Relaxed structures: amorphous SiO2/HfO2 with an oxide layer of 50% Li and 50% Pr

Each slab has the added oxide between SiO2 below and HfO2 above. Learned potentials melted, quenched and relaxed it. DFT then relaxed only its middle, for up to 12 steps.

A slab (Hf24Li4O104Pr4Si24), relaxed in r2SCAN:
160
Lattice="10.5 0 0 0 10.5 0 0 0 29" pbc="T T F"
O 0.125 0.099 5.477
O 0.422 7.996 5.534
O 2.744 9.601 5.684
O 8.546 9.056 5.78
O 8.246 1.367 5.901
Si 1.164 9.407 5.942
O 8.871 6.288 6.044
O 7.656 3.997 6.085
Si 9.131 0.048 6.184
Si 9.46 7.758 6.264
O 4.395 0.877 6.633
O 6.388 6.367 6.621
O 4.925 8.612 6.699
Si 7.702 5.45 6.82
Si 7.792 2.586 6.891
Si 3.871 9.848 6.869
O 3.899 6.18 7.341
O 3.931 3.467 7.445
Si 5.206 7.167 7.381
O 6.352 2.299 7.545
O 1.158 9.436 7.554
Si 4.771 2.083 7.677
O 9.299 10.493 7.813
O 9.624 7.905 7.9
O 8.867 2.793 8.102
Si 3.706 4.853 8.277
O 7.91 5.144 8.425
Si 10.282 9.322 8.361
O 3.472 9.816 8.456
O 5.641 7.363 8.947
O 2.251 5.004 8.976
O 4.45 1.598 9.19
Si 8.786 3.986 9.213
O 4.819 4.96 9.477
O 10.342 4.333 9.602
Si 3.598 0.311 9.741
O 10.374 9.425 9.936
Si 5.113 6.428 10.148
O 2.019 0.535 10.204
Si 1.282 4.72 10.216
O 8.135 3.744 10.681
O 3.73 6.945 10.794
Si 1.059 9.917 10.891
O 1.223 6.111 11.039
O 4.292 10.278 11.097
O 2.025 3.612 11.171
O 6.252 6.495 11.243
O 1.867 8.627 11.349
Si 2.354 7.127 11.586
O 0.231 0.042 12.155
Si 8.408 4.14 12.255
O 3.869 1.961 12.438
O 9.392 5.46 12.423
Si 2.641 3.014 12.551
Si 4.112 0.29 12.667
Si 6.391 6.337 12.843
O 6.995 4.769 12.874
O 8.839 2.941 13.211
O 2.515 6.876 13.178
O 1.349 2.269 13.263
O 2.58 10.45 13.268
Si 1.132 0.652 13.389
O 7.293 7.561 13.399
O 3.117 4.211 13.563
O 5.214 10.128 13.579
O 5.115 6.272 13.793
Pr 8.729 9.279 13.82
Si 9.843 5.891 13.946
Si 2.405 5.593 14.149
O 0.82 5.14 14.175
O 10.051 7.46 14.278
O 0.224 0.411 14.685
O 8.966 5.073 15.023
Pr 6.588 3.927 15.11
Pr 10.116 3.035 15.274
O 5.214 1.844 15.361
Pr 5.56 8.002 15.362
Li 6.855 0.832 15.738
Li 3.396 3.805 15.706
O 2.897 5.756 15.66
O 7.605 9.488 15.713
O 2.663 2.05 15.918
O 8.057 2.332 15.909
Li 1.564 0.439 15.953
Si 4.002 1.065 16.048
O 6.701 6.022 16.022
O 3.486 9.988 16.019
Li -0.001 7.523 16.166
O 1.418 7.674 17.429
O 1.368 4.097 17.503
O 9.193 7.6 17.546
O 6.654 4.002 17.601
O 3.912 4.137 17.62
O 9.181 4.151 17.626
O 3.994 7.619 17.587
O 6.64 7.862 17.647
O 6.754 0.663 17.68
O 9.318 0.658 17.707
O 4.192 1.126 17.695
Hf 7.737 5.933 17.705
O 1.607 0.58 17.787
Hf 2.655 5.882 17.815
Hf 2.64 9.254 17.947
Hf 7.903 9.46 17.903
Hf 7.918 2.387 18.011
Hf 2.557 2.486 18.102
Hf 0.086 0.586 19.233
Hf 5.273 4.152 19.167
Hf 10.472 4.204 19.171
Hf 10.471 7.595 19.167
Hf 5.309 7.689 19.189
Hf 5.407 0.699 19.267
O 1.183 5.914 19.261
O 6.399 5.919 19.254
O 1.173 9.274 19.413
O 1.099 2.431 19.467
O 6.425 2.426 19.514
O 3.896 9.449 19.531
O 6.453 9.45 19.487
O 3.867 5.915 19.563
O 9.138 5.921 19.619
O 9.147 9.364 19.604
O 9.134 2.433 19.66
O 3.852 2.5 19.698
O 5.012 0.67 21.302
O 10.264 0.671 21.314
O 5.012 4.177 21.307
O 10.264 4.174 21.315
O 5.012 7.67 21.304
O 10.265 7.668 21.314
O 2.485 0.67 21.5
O 7.737 0.671 21.504
O 2.483 4.174 21.495
O 7.738 4.172 21.505
O 2.482 7.667 21.501
O 7.736 7.672 21.507
Hf 3.601 2.423 21.782
Hf 8.854 2.421 21.795
Hf 3.603 5.921 21.787
Hf 8.854 5.923 21.798
Hf 3.6 9.419 21.784
Hf 8.852 9.421 21.796
Hf 1.02 0.669 22.895
Hf 6.263 0.67 22.889
Hf 1.02 4.17 22.896
Hf 6.266 4.171 22.892
Hf 1.018 7.668 22.899
Hf 6.262 7.671 22.893
O 2.167 2.423 23.311
O 4.97 2.422 23.256
O 7.411 2.421 23.316
O 10.224 2.421 23.269
O 2.166 5.916 23.319
O 4.968 5.93 23.265
O 7.41 5.92 23.32
O 10.222 5.927 23.275
O 2.167 9.418 23.317
O 4.969 9.422 23.257
O 7.411 9.422 23.32
O 10.225 9.423 23.268

A slab (Hf24Li4O104Pr4Si24), relaxed in r2SCAN:
160
Lattice="10.5 0 0 0 10.5 0 0 0 28" pbc="T T F"
O 7.008 1.477 5.101
O 7.602 4.289 5.134
O 7.91 9.407 5.186
O 3.692 1.853 5.301
O 3.615 4.779 5.401
O 8.846 6.849 5.359
O 2.352 7.379 5.476
O 5.194 10.15 5.505
O 0.074 8.82 5.709
Si 6.789 10.482 5.745
O 2.514 9.981 5.803
Si 7.038 2.917 5.871
Si 9.007 8.393 5.912
Si 7.943 5.652 6.006
Si 3.836 0.393 6.055
Si 3.943 3.288 6.056
Si 2.973 6.073 6.224
Si 1.629 8.667 6.197
O 6.534 6.389 6.318
O 5.534 3.272 6.411
O 8.116 2.613 7.037
O 1.665 5.462 6.975
O 4.109 6.675 7.23
O 2.869 3.189 7.285
O 8.678 5.124 7.37
O 6.96 10.434 7.366
O 8.649 8.45 7.51
O 0.127 3.354 7.589
Si 5.672 6.67 7.65
O 3.984 0.674 7.66
Si 1.584 4.051 7.753
O 1.655 8.47 7.823
Si 9.042 3.619 7.884
O 6.181 8.06 8.345
Si 7.398 9.168 8.286
O 5.913 5.393 8.618
Pr 10.074 0.1 9.074
Si 3.278 0.373 9.106
O 1.757 0.847 9.123
O 1.885 4.3 9.306
Si 2.127 8.281 9.391
O 8.747 3.783 9.473
O 3.401 9.257 9.487
O 8.043 9.582 9.65
O 5.684 3.109 9.838
Si 5.652 4.711 10.036
O 2.26 6.79 9.975
O 4.091 1.091 10.304
O 0.889 8.931 10.285
Si 2.598 5.229 10.425
O 9.252 1.405 10.545
O 4.206 5.204 10.523
O 6.907 5.171 10.947
Si 5.285 1.987 10.959
Si 8.386 4.419 10.972
O 6.615 1.116 11.267
O 9.388 5.464 11.609
Si 8.119 1.579 11.656
O 1.999 4.647 11.785
Li 8.243 7.29 11.923
Si 0.643 9.04 11.946
O 8.109 3.176 12.01
O 0.52 0.134 12.234
O 4.625 2.652 12.239
O 9.923 8.13 12.321
Pr 2.304 2.166 12.486
O 1.971 8.447 12.696
O 8.552 0.755 13.006
Pr 0.718 6.157 13.043
O 6.993 7.722 13.239
O 3.126 0.216 13.602
Si 10.109 0.708 13.559
O 4.261 8.197 13.807
O 0.329 2.088 13.877
Si 2.94 9.142 13.908
Li 7.926 9.415 13.918
Li 5.014 2.789 14.01
Si 5.81 7.928 14.295
O 3.071 3.035 14.534
O 2.411 5.692 14.635
O 10.062 10.033 14.647
O 9.942 5.78 14.818
Pr 7.659 4.981 14.992
O 6.155 9.323 15.107
O 6.377 2.97 15.226
Li 3.041 1.221 15.289
O 5.917 6.621 15.317
O 2.099 9.029 15.306
Si 2.771 4.363 15.41
Hf 0.588 9.808 16.418
O 1.461 4.209 16.481
O 1.707 1.118 16.646
O 3.941 4.329 16.604
O 4.316 1.026 16.729
Hf 10.493 5.966 16.707
O 9.403 4.089 16.829
O 8.341 6.354 16.826
O 9.695 0.937 16.881
Hf 5.484 9.777 16.937
O 4.312 7.996 16.985
O 10.282 8.023 16.97
Hf 5.784 2.655 17.083
Hf 0.34 2.593 17.2
O 6.472 4.653 17.155
O 6.808 0.729 17.276
Hf 5.847 6.584 17.436
O 6.824 8.456 17.699
O 1.872 6.269 17.978
O 1.864 9.608 18.182
Hf 3.012 0.971 18.33
Hf 8.416 1.019 18.429
Hf 2.945 4.467 18.384
Hf 8.131 4.612 18.44
Hf 8.604 7.795 18.383
Hf 2.956 7.938 18.415
O 7.231 2.761 18.541
O 1.837 2.743 18.609
O 4.37 2.745 18.774
O 4.337 6.13 18.836
O 4.378 9.824 18.836
O 9.727 2.601 18.902
O 9.773 6.053 18.854
O 9.304 9.688 18.875
O 7.122 6.295 19.019
O 3.23 0.946 20.514
O 8.48 0.929 20.514
O 3.23 4.44 20.507
O 8.48 4.43 20.508
O 3.23 7.949 20.511
O 8.48 7.933 20.512
O 0.509 0.94 20.709
O 5.759 0.938 20.707
O 0.509 4.437 20.709
O 5.759 4.437 20.703
O 0.507 7.942 20.711
O 5.759 7.941 20.705
Hf 4.644 2.688 20.992
Hf 9.895 2.687 20.995
Hf 4.647 6.189 20.989
Hf 9.897 6.186 20.994
Hf 4.643 9.69 20.996
Hf 9.893 9.689 20.998
Hf 1.98 0.942 22.101
Hf 7.229 0.932 22.098
Hf 1.985 4.44 22.096
Hf 7.232 4.432 22.093
Hf 1.982 7.943 22.098
Hf 7.23 7.933 22.096
O 0.834 2.692 22.525
O 3.277 2.696 22.469
O 6.083 2.686 22.52
O 8.524 2.681 22.466
O 0.84 6.192 22.52
O 3.28 6.192 22.462
O 6.087 6.186 22.517
O 8.529 6.177 22.466
O 0.832 9.694 22.527
O 3.275 9.694 22.471
O 6.082 9.685 22.524
O 8.524 9.678 22.472

A slab (Hf24Li4O104Pr4Si24), relaxed in r2SCAN:
160
Lattice="10.5 0 0 0 10.5 0 0 0 29" pbc="T T F"
O 0.666 5.363 5.448
O 9.705 2.914 5.53
O 2.442 7.147 5.818
O 4.953 0.424 5.889
O 10.183 0.298 5.957
O 7.594 1.298 5.968
O 0.193 8.203 6.054
O 2.316 9.972 6.055
Si 9.18 1.547 6.307
Si 10.303 4.247 6.264
O 4.221 5.457 6.296
Si 0.956 6.766 6.271
O 5.508 2.968 6.424
O 4.506 8.368 6.517
Si 0.749 9.684 6.52
Si 6.073 1.426 6.571
O 6.653 5.391 6.562
Si 3.874 9.891 6.592
O 9.153 5.271 6.723
Si 3.725 6.947 6.754
Si 5.353 4.503 6.941
O 0.578 3.699 7.585
Si 7.882 5.614 7.567
O 9.308 1.839 7.905
O 0.909 6.389 7.871
O 6.154 0.969 8.137
O 7.91 7.113 8.218
O 0.769 9.697 8.154
O 3.804 10.355 8.156
O 3.369 6.848 8.35
O 5.13 4.514 8.562
Si 10.492 2.656 8.681
O 7.689 4.542 8.788
Si 4.909 0.551 9.105
O 1.204 1.643 9.058
Si 2.011 6.292 9.056
Si 1.332 0.084 9.383
Si 6.328 4.702 9.683
O 1.891 4.815 9.726
O 4.341 1.903 9.777
Si 7.761 7.273 9.847
O 9.783 3.111 10.014
O 7.29 8.76 10.169
O 6.607 6.184 10.312
O 1.882 7.309 10.312
O 5.213 10.102 10.323
O 9.152 7.062 10.657
O 1.694 10.223 10.819
O 6.027 3.644 10.867
Si 4.704 2.697 11.15
Si 2.05 4.335 11.272
Si 6.423 9.603 11.251
O 3.466 3.66 11.424
Si 9.796 2.984 11.647
O 7.314 0.315 11.869
O 0.915 3.342 11.859
Si 1.993 7.207 11.934
O 9.403 9.347 11.993
Si 9.49 7.739 12.134
O 9.74 1.418 12.219
O 8.68 3.895 12.21
O 2.125 5.598 12.289
Li 1.448 1.101 12.363
O 5.813 8.705 12.401
O 4.877 1.808 12.457
O 0.547 7.52 12.539
O 5.115 6.158 12.634
O 3.198 8.007 12.643
Si 8.74 0.162 12.672
Si 4.782 7.626 13.086
Pr 7.133 5.189 13.329
O 8.601 7.043 13.26
O 2.443 1.921 13.76
Si 4.048 1.736 13.927
O 8.562 10.412 14.256
Li 10.094 6.552 14.411
O 4.406 0.309 14.537
Pr 2.201 4.251 14.644
O 10.395 4.602 14.57
O 4.462 3.126 14.721
O 4.929 8.042 14.658
Li 3.48 9.292 14.887
O 7.679 3.51 15.142
O 5.838 5.522 15.195
O 0.418 8.181 15.239
O 2.858 6.212 15.73
Hf 9.594 3.338 15.835
Pr 6.371 10.036 15.772
O 10.314 1.328 15.987
Hf 9.905 9.816 15.976
Hf 5.925 3.684 16.198
O 5.694 1.607 16.435
Hf 4.781 6.811 16.412
O 1.283 3.668 16.705
Hf 1.658 7.553 16.666
O 3.204 8.758 16.736
O 8.378 9.053 16.814
Pr 2.171 1.465 17.376
O 9.272 4.456 17.399
O 5.742 8.348 17.361
O 5.513 5.265 17.541
O 0.664 9.387 17.556
O 4.078 3.123 17.932
O 6.995 3.167 17.917
O 6.98 0.175 18.179
O 0.721 6.691 18.263
O 4.057 0.344 18.39
Hf 5.696 1.601 18.395
O 3.686 6.793 18.375
Hf 0.499 4.175 18.656
O 7.777 6.758 18.683
O 0.684 2.221 18.788
Hf 7.442 8.714 18.807
Hf 4.053 8.848 18.844
Hf 7.651 4.831 18.949
Hf 4.099 4.837 19.048
Hf 0.456 8.33 19.375
O 2.209 4.487 19.709
O 9.242 9.253 19.738
O 5.738 9.088 19.85
O 2.216 9.167 19.763
O 9.351 4.322 19.863
O 5.831 4.405 19.901
Li 0.108 1.431 20.266
O 0.496 2.768 21.489
O 3.999 2.765 21.484
O 7.498 2.769 21.483
O 0.505 8.018 21.471
O 3.999 8.016 21.482
O 7.498 8.019 21.474
O 0.503 0.048 21.668
O 4.004 0.044 21.68
O 7.501 0.046 21.675
O 0.504 5.293 21.673
O 4.002 5.293 21.674
O 7.502 5.296 21.672
Hf 2.253 4.177 21.968
Hf 5.752 4.179 21.963
Hf 9.251 4.181 21.968
Hf 2.251 9.43 21.959
Hf 5.752 9.431 21.965
Hf 9.252 9.433 21.953
Hf 0.501 1.512 23.069
Hf 4.003 1.516 23.069
Hf 7.502 1.517 23.067
Hf 0.505 6.77 23.057
Hf 4.003 6.763 23.064
Hf 7.503 6.769 23.06
O 2.251 2.809 23.444
O 5.75 2.81 23.438
O 9.245 2.813 23.445
O 2.246 8.062 23.434
O 5.755 8.059 23.437
O 9.253 8.064 23.424
O 2.248 0.367 23.488
O 5.755 0.367 23.496
O 9.254 0.369 23.485
O 2.254 5.619 23.489
O 5.753 5.617 23.488
O 9.254 5.624 23.487

A slab (Hf24Li4O104Pr4Si24), relaxed in r2SCAN:
160
Lattice="10.5 0 0 0 10.5 0 0 0 29" pbc="T T F"
O 6.724 8.22 5.347
O 9.567 7.525 5.368
O 1.742 6.793 5.824
O 4.538 7.1 5.868
Si 8.147 7.855 6.136
Si 0.199 6.823 6.346
Si 5.357 8.448 6.285
O 7.968 3.675 6.516
O 10.166 5.298 6.596
Si 3.17 6.574 6.596
O 4.016 9.436 6.627
O 6.979 1.038 6.809
O 5.403 3.307 6.797
O 3.407 5.007 6.848
O 8.493 9.266 6.918
O 7.877 6.436 6.981
Si 6.842 2.643 7.144
Si 8.683 5.002 7.202
O 6.141 8.973 7.642
Si 7.304 10.127 7.63
O 0.11 7.643 7.748
Si 4.506 4.257 7.763
O 3.148 7.397 8.001
Si 3.329 9.028 8.075
O 1.824 9.548 8.325
O 5.345 5.358 8.677
O 6.963 2.756 8.754
O 3.683 3.305 8.774
O 8.854 4.557 8.775
Si 0.592 8.653 8.912
O 7.638 0.006 9.156
O 9.391 1.949 9.402
O 4.172 9.455 9.391
O 10.077 9.801 9.395
Si 8.332 3.207 9.495
Si 9.04 0.405 9.839
O 1.106 7.697 10.091
Si 5.307 5.876 10.234
Si 3.736 3.252 10.438
O 4.554 7.241 10.629
O 6.854 6.179 10.711
Si 4.332 8.848 10.896
O 4.69 2.123 10.999
O 2.208 3.13 11.002
O 7.895 3.366 11.035
O 4.413 4.719 11.005
O 8.738 0.131 11.422
Si 1.504 7.958 11.644
O 2.903 8.835 11.754
O 5.395 9.617 11.778
O 10.272 3.555 12.106
Si 7.578 6.64 12.106
O 0.318 8.959 12.117
Pr 6.308 1.225 12.201
O 8.323 8.114 12.196
Si 1.308 3.003 12.371
Si 8.705 3.83 12.408
O 8.691 5.49 12.447
Si 9.317 9.407 12.422
O 1.609 6.615 12.466
O 1.103 1.402 12.725
O 6.38 6.534 13.2
Li 0.254 5.538 13.274
O 7.932 3.014 13.528
O 1.908 3.96 13.494
Pr 3.475 5.78 13.65
Li 3.442 9.452 13.787
O 9.523 10.33 13.751
Si 0.464 0.64 14.026
O 5.463 1.456 14.236
O 1.584 10.071 14.575
Si 6.634 6.685 14.846
O 2.718 7.781 14.867
O 0.172 1.782 15.11
O 10.328 5.519 15.108
O 7.635 7.914 15.154
O 5.112 6.807 15.327
O 4.701 9.575 15.286
O 7.462 5.44 15.443
O 0.008 8.175 15.457
Si 1.494 8.674 15.498
Si 5.161 0.624 15.613
O 3.133 4.827 15.633
Pr 7.368 3.014 15.932
Hf 9.114 6.848 16.147
Hf 1.282 4.691 16.192
O 6.579 0.706 16.442
Li 3.771 3.171 16.538
O 4.075 1.324 16.557
Hf 4.157 8.096 16.579
Li 7.995 9.734 16.574
O 9.428 3.532 17.009
O 2.17 8.88 16.999
Hf 0.111 1.862 17.091
O 5.562 3.679 17.274
O 9.162 0.598 17.409
O 1.321 6.168 17.418
O 1.671 3.245 17.558
O 8.816 8.3 17.598
O 8.731 5.815 17.937
O 1.539 0.77 18.014
O 4.987 9.196 18.041
O 4.923 6.545 18.116
Pr 5.324 1.105 18.638
O 7.594 2.476 18.776
Hf 5.123 4.615 18.907
Hf 8.875 4.047 18.971
Hf 1.637 9.475 19.03
O 10.278 2.49 19.289
O 3.865 2.867 19.268
Hf 8.87 7.316 19.276
Hf 8.726 0.879 19.352
Hf 2.055 2.097 19.445
Hf 1.684 6.338 19.353
O 0.352 7.914 19.42
O 2.974 7.979 19.455
Hf 5.153 7.908 19.575
O 3.151 0.234 19.824
O 6.941 4.878 19.782
O 3.346 5.276 19.847
O 10.397 5.275 19.849
O 7.045 7.836 19.776
O 7.032 10.494 19.847
O 10.47 10.398 19.899
O 1.675 1.321 21.47
O 5.187 1.322 21.467
O 8.68 1.328 21.467
O 1.684 6.571 21.462
O 5.179 6.573 21.464
O 8.679 6.576 21.461
O 1.681 4.041 21.658
O 5.18 4.043 21.654
O 8.68 4.048 21.662
O 1.678 9.293 21.659
O 5.179 9.295 21.663
O 8.679 9.299 21.658
Hf 3.43 5.159 21.945
Hf 6.929 5.162 21.944
Hf 10.431 5.16 21.945
Hf 3.429 10.408 21.95
Hf 6.929 10.414 21.951
Hf 10.429 10.413 21.951
Hf 5.181 2.576 23.049
Hf 1.678 7.821 23.048
Hf 8.678 7.826 23.046
Hf 1.679 2.574 23.052
Hf 8.68 2.575 23.053
Hf 5.178 7.822 23.05
O 3.432 1.279 23.419
O 6.934 1.281 23.427
O 10.427 1.28 23.427
O 3.43 6.527 23.42
O 6.928 6.53 23.419
O 10.432 6.529 23.416
O 3.43 3.721 23.475
O 6.927 3.724 23.473
O 10.431 3.723 23.476
O 3.426 8.969 23.478
O 6.929 8.972 23.476
O 10.427 8.971 23.475

A slab (Hf24Li4O104Pr4Si24), relaxed in r2SCAN:
160
Lattice="10.5 0 0 0 10.5 0 0 0 29" pbc="T T F"
O 8.241 4.316 5.465
O 5.349 4.508 5.598
O 0.232 5.026 5.585
O 10.277 2.437 5.987
O 2.716 5.594 5.998
O 0.695 7.567 6.055
Si 9.689 3.949 6.171
O 0.072 10.287 6.233
Si 6.854 4.629 6.28
O 8.18 1.117 6.427
Si 1.188 6.043 6.402
O 2.595 9.152 6.414
Si 3.985 4.705 6.524
O 5.634 1.477 6.647
Si 0.996 9.025 6.722
Si 9.772 1.103 6.785
O 3.477 3.138 6.762
O 6.851 6.189 6.79
O 5.046 8.304 7.226
Si 7.044 1.832 7.342
O 6.988 3.467 7.431
Si 4.295 1.884 7.459
Si 3.743 9.258 7.563
Si 5.669 6.847 7.729
O 3.729 0.395 7.777
O 9.613 4.097 7.798
O 4.532 5.652 7.774
O 0.929 5.877 8.013
O 0.747 9.041 8.332
O 9.845 1.242 8.437
O 7.288 1.22 8.838
O 4.702 2.615 8.844
Si 10.188 5.199 8.836
O 3.22 8.6 8.956
O 8.946 6.193 9.121
O 6.398 7.083 9.154
Si 8.756 1.048 9.62
Si 1.747 8.625 9.615
O 2.956 4.591 9.774
Si 7.595 6.422 10.003
Si 3.759 3.199 10.082
O 0.409 4.748 10.182
O 8.867 10.033 10.207
O 1.636 7.12 10.314
O 2.748 1.976 10.427
Li 5.664 0.305 10.626
O 6.949 5.051 10.579
Si 1.819 5.473 10.581
O 1.744 9.871 10.655
O 9.001 2.187 10.753
O 7.949 7.546 11.119
O 4.803 3.554 11.267
Si 2.599 0.617 11.376
Si 8.188 9.168 11.452
O 4.118 0.162 11.719
Si 6.155 4.272 11.772
O 6.901 10.055 11.813
Si 8.739 3.106 12.11
O 2.071 5.145 12.127
O 9.155 4.636 12.232
O 7.085 3.056 12.322
O 9.277 8.936 12.621
O 1.737 1.017 12.661
O 5.91 5.317 12.965
O 5.715 7.942 13.151
O 9.245 2.27 13.41
Pr 9.208 6.602 13.505
Si 2.12 5.75 13.643
Pr 5.342 10.091 13.618
Pr 10.26 0.26 13.67
O 3.591 6.43 13.733
Si 5.194 6.56 13.726
O 0.9 6.762 13.842
Li 2.218 2.059 14.217
O 2.081 4.56 14.771
O 5.555 3.092 14.982
O 7.938 0.186 15.063
O 3.714 8.912 15.103
O 3.802 1.177 15.183
Pr 7.72 2.704 15.231
O 1.134 0.884 15.312
O 5.661 6.518 15.315
O 8.376 8.002 15.309
O 8.639 5.025 15.504
Si 4.644 2.301 16.035
Li 7.472 6.509 16.037
Si 7.904 9.36 16.022
Hf 2.491 10.205 16.034
Hf 4.696 7.759 16.495
O 6.312 9.188 16.549
O 1.066 8.96 16.612
Hf 2.188 4.676 16.779
O 3.645 3.238 16.931
O 5.659 1.466 17.021
O 0.542 3.434 17.188
O 0.567 6.073 17.157
O 3.251 6.423 17.161
Hf 9.433 4.856 17.306
O 8.907 9.595 17.341
O 8.365 3.086 17.432
O 3.781 9.705 17.638
Hf 0.115 7.893 17.893
O 8.598 6.662 17.961
O 5.523 6.916 18.215
Hf 5.643 0.007 18.42
O 1.712 1.024 18.854
O 2.176 4.405 18.93
Hf 0.874 2.885 19.089
Li 3.898 3.357 19.098
O 1.773 8.056 19.084
O 7.137 1.136 19.216
Hf 3.54 6.516 19.237
O 6.953 8.991 19.239
Hf 7.161 6.771 19.345
Hf 8.617 10.139 19.291
Hf 7.964 3.01 19.369
O 7.135 4.796 19.38
Hf 2.718 9.89 19.412
O 9.775 4.214 19.479
O 4.382 0.865 19.68
O 9.668 1.472 19.734
O 9.723 8.499 19.721
O 4.242 8.366 19.85
O 4.52 4.968 19.851
O 3.156 3.06 21.396
O 8.405 3.053 21.397
O 3.155 6.555 21.396
O 8.405 6.557 21.396
O 3.154 10.053 21.395
O 8.404 10.056 21.397
O 0.435 3.054 21.593
O 5.684 3.055 21.594
O 0.433 6.55 21.593
O 5.684 6.556 21.592
O 0.431 10.053 21.593
O 5.685 10.056 21.593
Hf 4.572 1.304 21.877
Hf 9.82 1.305 21.879
Hf 4.57 4.805 21.88
Hf 9.82 4.802 21.88
Hf 4.57 8.306 21.878
Hf 9.819 8.302 21.879
Hf 1.908 3.054 22.983
Hf 7.157 3.054 22.983
Hf 1.907 6.551 22.983
Hf 7.156 6.555 22.982
Hf 1.906 10.052 22.98
Hf 7.158 10.055 22.984
O 3.204 1.306 23.348
O 0.763 1.304 23.406
O 6.012 1.304 23.408
O 8.455 1.307 23.354
O 0.761 4.802 23.409
O 3.204 4.807 23.355
O 6.01 4.806 23.407
O 8.451 4.805 23.351
O 0.763 8.302 23.403
O 3.205 8.304 23.353
O 6.013 8.307 23.406
O 8.455 8.305 23.355

A slab (Hf24Li4O104Pr4Si24), relaxed in r2SCAN:
160
Lattice="10.5 0 0 0 10.5 0 0 0 28" pbc="T T F"
O 6.974 1.133 5.022
O 1.548 0.157 5.246
O 4.211 0.313 5.202
O 9.504 0.503 5.212
O 8.792 3.213 5.211
Si 8.408 1.641 5.61
O 10.424 8.464 5.739
Si 5.689 0.572 5.872
Si 2.854 0.858 5.918
O 9.564 5.928 5.86
Si 0.152 10.073 5.905
O 3.076 2.492 5.993
O 7.142 5.053 6.138
Si 8.686 4.574 6.157
O 6.045 9.573 6.367
Si 9.586 7.378 6.637
O 8.088 7.968 6.736
O 4.683 4.481 6.755
O 5.433 1.809 6.909
Si 4.251 2.934 7.055
O 8.391 1.663 7.245
Si 5.97 5.375 7.202
O 5.741 6.997 7.281
Si 6.633 8.383 7.279
O 2.651 0.529 7.528
O 0.215 10.229 7.541
O 0.504 2.255 7.583
O 9.149 4.119 7.651
Li 3.294 8.916 7.939
Si 9.465 2.589 8.047
Si 1.196 0.878 8.162
O 10.138 7.206 8.17
O 3.826 2.789 8.594
O 6.43 4.784 8.638
O 6.766 9.087 8.722
O 4.125 8.676 9.428
O 9.253 2.17 9.593
O 1.445 0.886 9.716
Si 10.037 7.44 9.789
Si 6.186 4.957 10.242
O 8.776 8.403 10.22
Si 7.342 9.163 10.216
Si 3.874 2.885 10.26
O 0.993 7.964 10.293
Li 3.564 10.343 10.294
O 9.736 6.003 10.369
O 5.475 6.409 10.396
O 7.553 0.25 10.492
Si 4.775 7.856 10.643
O 2.462 3.617 10.728
O 5.124 3.843 10.7
Si 8.774 1.254 10.854
O 4.165 1.446 10.884
O 7.617 4.687 10.948
O 6.101 8.734 11.186
O 10.004 0.291 11.329
Si 1.09 0.61 11.296
Si 9.116 5.071 11.527
O 10.335 3.964 11.647
O 2.055 9.867 11.61
O 3.505 7.75 11.683
Si 1.894 8.203 11.677
Li 5.746 0.889 11.823
O 8.216 2.162 12.032
Si 1.39 3.514 11.98
O 1.365 1.872 12.223
O 8.778 5.899 12.861
O 1.271 7.649 12.995
O 1.912 4.202 13.316
O 6.622 0.771 13.55
Si 7.865 1.862 13.614
O 4.66 6.192 14.18
O 7.436 3.204 14.33
O 9.091 1.226 14.435
Si 9.019 5.893 14.481
O 1.879 9.89 14.456
Pr 3.17 7.685 14.636
O 9.941 4.586 14.713
O 4.784 9.843 14.68
Hf 3.16 0.787 14.888
O 7.648 9.257 14.874
Pr 10.088 9.61 14.874
Si 6.378 10.24 14.911
Pr 5.67 4.493 15.045
O 9.659 7.254 15.061
O 4.541 2.29 15.208
Hf 1.25 4.16 15.224
O 1.682 2.144 15.308
O 7.678 5.868 15.421
O 1.899 5.921 15.932
O 6.448 0.681 16.297
Pr 8.5 2.113 16.661
O 3.165 0.559 16.876
O 10.364 0.649 16.933
Hf 8.303 7.315 16.907
O 0.141 3.413 17.003
O 2.839 8.293 17.028
O 6.431 3.297 17.091
O 10.136 8.59 17.091
Hf 4.905 1.911 17.238
O 3.134 3.188 17.23
O 6.663 8.452 17.178
Hf 1.479 1.795 17.458
Hf 1.177 7.146 17.497
O 9.865 6.082 17.673
Li 5.516 7.141 17.99
O 4.771 5.46 18.115
O 7.309 6.088 18.132
O 8.291 0.48 18.504
O 4.972 0.371 18.582
Hf 3.214 9.561 18.586
Hf 6.553 4.457 18.731
Hf 10.307 4.459 18.718
Hf 6.688 9.7 18.676
Hf 10.056 9.889 18.668
Hf 3.248 4.439 18.754
O 1.617 5.625 18.752
O 1.508 0.326 18.86
O 8.479 3.496 18.979
O 8.477 8.473 19.141
O 1.379 3.067 19.188
O 4.888 3.076 19.185
O 1.379 8.331 19.166
O 4.865 8.407 19.21
O 3.162 4.315 20.815
O 6.674 4.313 20.818
O 10.17 4.315 20.818
O 3.166 9.562 20.81
O 6.674 9.562 20.812
O 10.169 9.563 20.811
O 3.165 1.786 21.01
O 6.67 1.785 21.007
O 10.167 1.786 21.012
O 3.168 7.035 21.01
O 6.666 7.033 21.006
O 10.166 7.034 21.011
Hf 1.416 2.902 21.301
Hf 4.917 2.899 21.294
Hf 8.419 2.903 21.299
Hf 1.416 8.149 21.292
Hf 4.918 8.149 21.295
Hf 8.417 8.151 21.293
Hf 3.166 0.31 22.397
Hf 6.669 0.314 22.397
Hf 10.167 0.311 22.398
Hf 3.166 5.563 22.402
Hf 6.667 5.565 22.401
Hf 10.166 5.564 22.404
O 1.416 1.457 22.828
O 4.918 1.458 22.82
O 8.416 1.46 22.826
O 1.419 4.267 22.778
O 4.914 4.268 22.766
O 8.422 4.269 22.776
O 1.415 6.711 22.825
O 4.918 6.711 22.828
O 8.413 6.712 22.825
O 1.419 9.514 22.767
O 4.918 9.518 22.765
O 8.42 9.517 22.768
